Relaxed structures from a DFT study of the CsCl-type RuAl(110) / 11 atomic planes of N-terminated rock-salt TiN(111) / CsCl-type RuAl(110) junction

They can include metastable forms and reference structures, such as a clean host or a free molecule. Learned potentials proposed many of the starting structures, and made any amorphous part.

One of the parted halves (30 Al, 60 N, 30 Ru and 50 Ti atoms), relaxed in r2SCAN with the first 24 atoms held:
170
Lattice="5.1723 0 0 0 14.7302 0 0 0 46" pbc="T T F"
Ru 1.724 1.228 6.5
Al 4.31 1.228 6.5
Ru 0 3.683 6.5
Al 2.586 3.683 6.5
Al 0.862 6.138 6.5
Ru 3.448 6.138 6.5
Ru 1.724 8.593 6.5
Al 4.31 8.593 6.5
Ru 0 11.048 6.5
Al 2.586 11.048 6.5
Al 0.862 13.503 6.5
Ru 3.448 13.503 6.5
Ru 0 0 8.602
Al 2.586 0 8.602
Al 0.862 2.455 8.602
Ru 3.448 2.455 8.602
Ru 1.724 4.91 8.602
Al 4.31 4.91 8.602
Ru 0 7.365 8.602
Al 2.586 7.365 8.602
Al 0.862 9.82 8.602
Ru 3.448 9.82 8.602
Ru 1.724 12.275 8.602
Al 4.31 12.275 8.602
Ru 1.701 1.226 10.676
Al 4.288 1.229 10.685
Al 2.572 3.683 10.699
Ru 5.159 3.687 10.678
Al 0.876 6.14 10.705
Ru 3.463 6.133 10.69
Ru 1.73 8.61 10.702
Al 4.317 8.591 10.704
Ru 0.016 11.037 10.71
Al 2.606 11.042 10.702
Al 0.862 13.497 10.702
Ru 3.453 13.489 10.679
Al 0.809 2.492 12.745
Al 2.594 7.389 12.725
Al 2.581 14.704 12.721
Ru 5.153 0.029 12.783
Ru 3.397 2.441 12.821
Ru 1.731 4.91 12.837
Al 4.319 4.884 12.782
Ru 0.018 7.372 12.839
Ru 1.746 12.242 12.831
Al 4.34 12.266 12.778
Al 0.903 9.815 12.852
Ru 3.49 9.824 12.865
Al 0.901 13.55 14.745
Ru 1.619 1.221 14.792
Al 0.814 6.082 14.821
Al 4.458 8.657 14.804
Al 2.585 10.979 14.83
Al 4.217 1.236 14.923
Ru 5.096 3.643 14.895
Al 2.527 3.654 14.926
Ru 3.442 6.086 14.864
Ru 3.472 13.562 14.858
Ru 1.885 8.408 15.034
Ru 0 11.246 15.131
N 3.761 2.566 16.392
N 1.198 4.04 16.517
N 1.082 6.99 16.52
N 3.624 8.459 16.503
N 1.084 9.887 16.508
N 3.537 11.337 16.5
N 1.053 12.817 16.532
N 3.775 14.456 16.603
N 1.031 1.104 16.662
N 3.713 5.483 16.661
Ti 4.504 12.862 17.488
Ti 1.966 14.351 17.487
Ti 2.004 2.552 17.603
Ti 4.609 4.036 17.601
Ti 1.981 5.505 17.635
Ti 4.55 6.978 17.632
Ti 4.541 9.918 17.584
Ti 1.948 8.441 17.68
Ti 1.923 11.36 17.68
Ti 4.578 1.08 17.786
N 2.811 1.073 18.903
N 0.269 2.575 18.929
N 2.849 4.024 18.91
N 0.253 5.506 18.914
N 2.817 6.989 18.911
N 0.218 8.456 18.912
N 2.809 9.916 18.915
N 0.208 11.395 18.866
N 2.816 12.871 18.88
N 0.244 14.322 18.916
Ti 1.142 1.095 20.14
Ti 3.695 2.57 20.139
Ti 1.097 4.029 20.122
Ti 3.685 5.517 20.134
Ti 1.101 6.972 20.131
Ti 3.68 8.46 20.12
Ti 3.702 11.381 20.102
Ti 1.074 12.878 20.09
Ti 3.654 14.328 20.131
Ti 1.079 9.919 20.151
N 4.551 1.081 21.348
N 1.954 11.4 21.341
N 4.543 12.865 21.343
N 1.959 14.334 21.348
N 1.972 2.563 21.356
N 4.558 4.036 21.356
N 1.967 5.507 21.354
N 4.55 6.979 21.355
N 1.964 8.449 21.356
N 4.542 9.927 21.354
Ti 2.824 1.083 22.589
Ti 0.243 2.557 22.59
Ti 2.836 4.03 22.575
Ti 0.253 5.501 22.587
Ti 2.825 6.984 22.595
Ti 0.236 8.453 22.579
Ti 2.833 9.926 22.581
Ti 0.223 11.403 22.586
Ti 2.819 12.866 22.571
Ti 0.252 14.34 22.57
N 1.105 1.083 23.816
N 3.695 2.558 23.816
N 1.109 4.031 23.818
N 3.693 5.504 23.814
N 1.105 6.981 23.817
N 3.689 8.455 23.82
N 1.103 9.925 23.81
N 3.688 11.398 23.814
N 1.105 12.869 23.812
N 3.693 14.342 23.809
Ti 1.97 11.4 25.048
Ti 4.556 1.085 25.057
Ti 1.971 2.559 25.053
Ti 4.552 4.035 25.064
Ti 1.964 5.505 25.058
Ti 4.556 6.979 25.051
Ti 1.968 8.444 25.063
Ti 4.547 9.923 25.06
Ti 4.555 12.862 25.051
Ti 1.962 14.342 25.059
N 2.832 1.085 26.186
N 0.244 2.559 26.188
N 2.833 4.033 26.191
N 0.245 5.504 26.19
N 2.831 6.98 26.189
N 0.247 8.455 26.188
N 2.83 9.925 26.187
N 0.242 11.398 26.186
N 2.829 12.873 26.186
N 0.245 14.344 26.186
Ti 1.082 1.087 27.728
Ti 3.669 2.56 27.73
Ti 1.083 4.033 27.73
Ti 3.669 5.506 27.73
Ti 1.084 6.979 27.732
Ti 3.669 8.453 27.73
Ti 1.082 9.926 27.727
Ti 3.668 11.399 27.727
Ti 1.082 12.872 27.726
Ti 3.668 14.344 27.725
N 4.542 1.086 28.502
N 1.956 2.559 28.503
N 4.543 4.033 28.505
N 1.957 5.506 28.505
N 4.543 6.98 28.503
N 1.956 8.454 28.504
N 4.542 9.927 28.502
N 1.956 11.399 28.5
N 4.542 12.872 28.5
N 1.956 14.344 28.502

One of the parted halves (30 Al and 30 Ru atoms), relaxed in r2SCAN with the first 24 atoms held:
60
Lattice="5.1723 0 0 0 14.7302 0 0 0 46" pbc="T T F"
Ru 0.512 0.924 36.562
Al 3.099 0.924 36.562
Al 1.374 3.379 36.562
Ru 3.961 3.379 36.562
Ru 2.236 5.834 36.562
Al 4.823 5.834 36.562
Ru 0.512 8.289 36.562
Al 3.099 8.289 36.562
Al 1.374 10.744 36.562
Ru 3.961 10.744 36.562
Ru 2.236 13.199 36.562
Al 4.823 13.199 36.562
Ru 2.236 2.152 38.664
Al 4.823 2.152 38.664
Ru 0.512 4.607 38.664
Al 3.099 4.607 38.664
Al 1.374 7.062 38.664
Ru 3.961 7.062 38.664
Ru 2.236 9.517 38.664
Al 4.823 9.517 38.664
Ru 0.512 11.972 38.664
Al 3.099 11.972 38.664
Al 1.374 14.427 38.664
Ru 3.961 14.427 38.664
Ru 2.239 2.153 30.28
Al 4.824 2.154 30.316
Ru 0.515 4.609 30.28
Al 3.1 4.608 30.316
Al 1.378 7.063 30.316
Ru 3.964 7.063 30.28
Ru 2.24 9.518 30.279
Al 4.826 9.518 30.316
Ru 0.514 11.974 30.28
Al 3.1 11.973 30.316
Al 1.377 14.428 30.316
Ru 3.963 14.429 30.28
Ru 0.514 0.925 32.392
Al 3.1 0.925 32.362
Al 1.376 3.38 32.362
Ru 3.962 3.38 32.393
Ru 2.238 5.835 32.393
Al 4.824 5.835 32.362
Ru 0.514 8.29 32.393
Al 3.1 8.29 32.361
Al 1.376 10.745 32.361
Ru 3.962 10.745 32.394
Ru 2.237 13.2 32.393
Al 4.824 13.201 32.362
Ru 2.237 2.153 34.466
Al 4.824 2.152 34.478
Ru 0.513 4.607 34.465
Al 3.099 4.607 34.478
Al 1.375 7.062 34.478
Ru 3.961 7.062 34.466
Ru 2.238 9.517 34.465
Al 4.824 9.517 34.478
Ru 0.513 11.972 34.466
Al 3.099 11.973 34.478
Al 1.375 14.428 34.478
Ru 3.962 14.427 34.466

One of the parted halves (30 Al and 30 Ru atoms, net moment 5.9 μB), relaxed in r2SCAN with the first 24 atoms held:
60
Lattice="5.1723 0 0 0 14.7302 0 0 0 46" pbc="T T F"
Ru 0.512 0.924 36.562
Al 3.099 0.924 36.562
Al 1.374 3.379 36.562
Ru 3.961 3.379 36.562
Ru 2.236 5.834 36.562
Al 4.823 5.834 36.562
Ru 0.512 8.289 36.562
Al 3.099 8.289 36.562
Al 1.374 10.744 36.562
Ru 3.961 10.744 36.562
Ru 2.236 13.199 36.562
Al 4.823 13.199 36.562
Ru 2.236 2.152 38.664
Al 4.823 2.152 38.664
Ru 0.512 4.607 38.664
Al 3.099 4.607 38.664
Al 1.374 7.062 38.664
Ru 3.961 7.062 38.664
Ru 2.236 9.517 38.664
Al 4.823 9.517 38.664
Ru 0.512 11.972 38.664
Al 3.099 11.972 38.664
Al 1.374 14.427 38.664
Ru 3.961 14.427 38.664
Ru 2.241 2.155 30.276
Al 4.827 2.155 30.308
Ru 0.518 4.61 30.276
Al 3.104 4.61 30.31
Al 1.38 7.065 30.31
Ru 3.966 7.064 30.277
Ru 2.241 9.52 30.276
Al 4.827 9.52 30.309
Ru 0.515 11.976 30.276
Al 3.1 11.975 30.31
Al 1.379 14.43 30.309
Ru 3.964 14.43 30.275
Ru 0.517 0.927 32.385
Al 3.103 0.927 32.366
Al 1.379 3.382 32.367
Ru 3.965 3.382 32.385
Ru 2.241 5.837 32.385
Al 4.827 5.836 32.367
Ru 0.516 8.292 32.386
Al 3.103 8.292 32.366
Al 1.378 10.747 32.366
Ru 3.964 10.748 32.386
Ru 2.239 13.202 32.386
Al 4.826 13.203 32.366
Ru 2.239 2.153 34.467
Al 4.825 2.153 34.474
Ru 0.515 4.608 34.466
Al 3.101 4.607 34.474
Al 1.377 7.063 34.474
Ru 3.962 7.063 34.466
Ru 2.238 9.518 34.466
Al 4.824 9.518 34.474
Ru 0.513 11.973 34.467
Al 3.1 11.973 34.474
Al 1.375 14.428 34.474
Ru 3.962 14.428 34.467
